Trigonal RbAgCl2 from first principles

This crystal was derived from RbAgBr2 (P-3m1; itself a randomly generated crystal) by replacing Br by Cl.

We optimised the atoms and lattice with plane-wave PBE in GPAW, keeping the symmetry. We then ran the hybrid HSE03 (VASP) and rSCAN (VASP) on the result. For comparison we relaxed it with the machine-learned potential SevenNet-l3i5.

Computing times, on virtual CPUs of a shared server
Method | k-points | One run
PBE (GPAW) | 8×8×4 | 66 s on 2 CPUs
rSCAN (VASP) | 8×8×4 | not given
HSE03 (VASP) | 4×4×2 | not given
SevenNet-l3i5 | n/a | under 1 s on 1 CPU
One run is the wall time to compute the 4-atom cell from scratch, at fixed geometry with those k-points, plus any analysis of its bands, orbitals and charges, which differs between methods.

A machine-learned potential finds that this structure, once disturbed, distorts and gains at least 82 meV per atom.

data_RbAgCl2
_symmetry_space_group_name_H-M 'P-3m1'
_symmetry_Int_Tables_number 164
_cell_length_a 4.236
_cell_length_b 4.236
_cell_length_c 7.319
_cell_angle_alpha 90
_cell_angle_beta 90
_cell_angle_gamma 120
loop_
_atom_site_label
_atom_site_fract_x
_atom_site_fract_y
_atom_site_fract_z
Cl1 0.6667 0.3333 0.2965
Rb1 0 0 0
Ag1 0 0 0.5

Property | Method and value
Band gap (eV) | PBE gives 2.52, HSE03 gives 3.79, rSCAN gives 3.02
Formation energy (eV/atom) | PBE gives −1.157, SevenNet-l3i5 gives −1.167
Volume per atom (Å³) | PBE gives 28.43, SevenNet-l3i5 gives 28.94
Harmonic-mean electron mass (m_e) | PBE gives 0.379
Harmonic-mean hole mass (m_e) | PBE gives 1.65
Highest TO phonon at Γ (cm⁻¹) | SevenNet-l3i5 gives 172

In PBE the gap is indirect; the valence edge is mainly Ag d and Cl p; the conduction edge is mainly Ag s and Cl s.

At 0 K, local-orbital PBE+D3(BJ) in the program CP2K finds no imaginary vibration at the zone centre, though SevenNet-l3i5 finds it unstable against strain.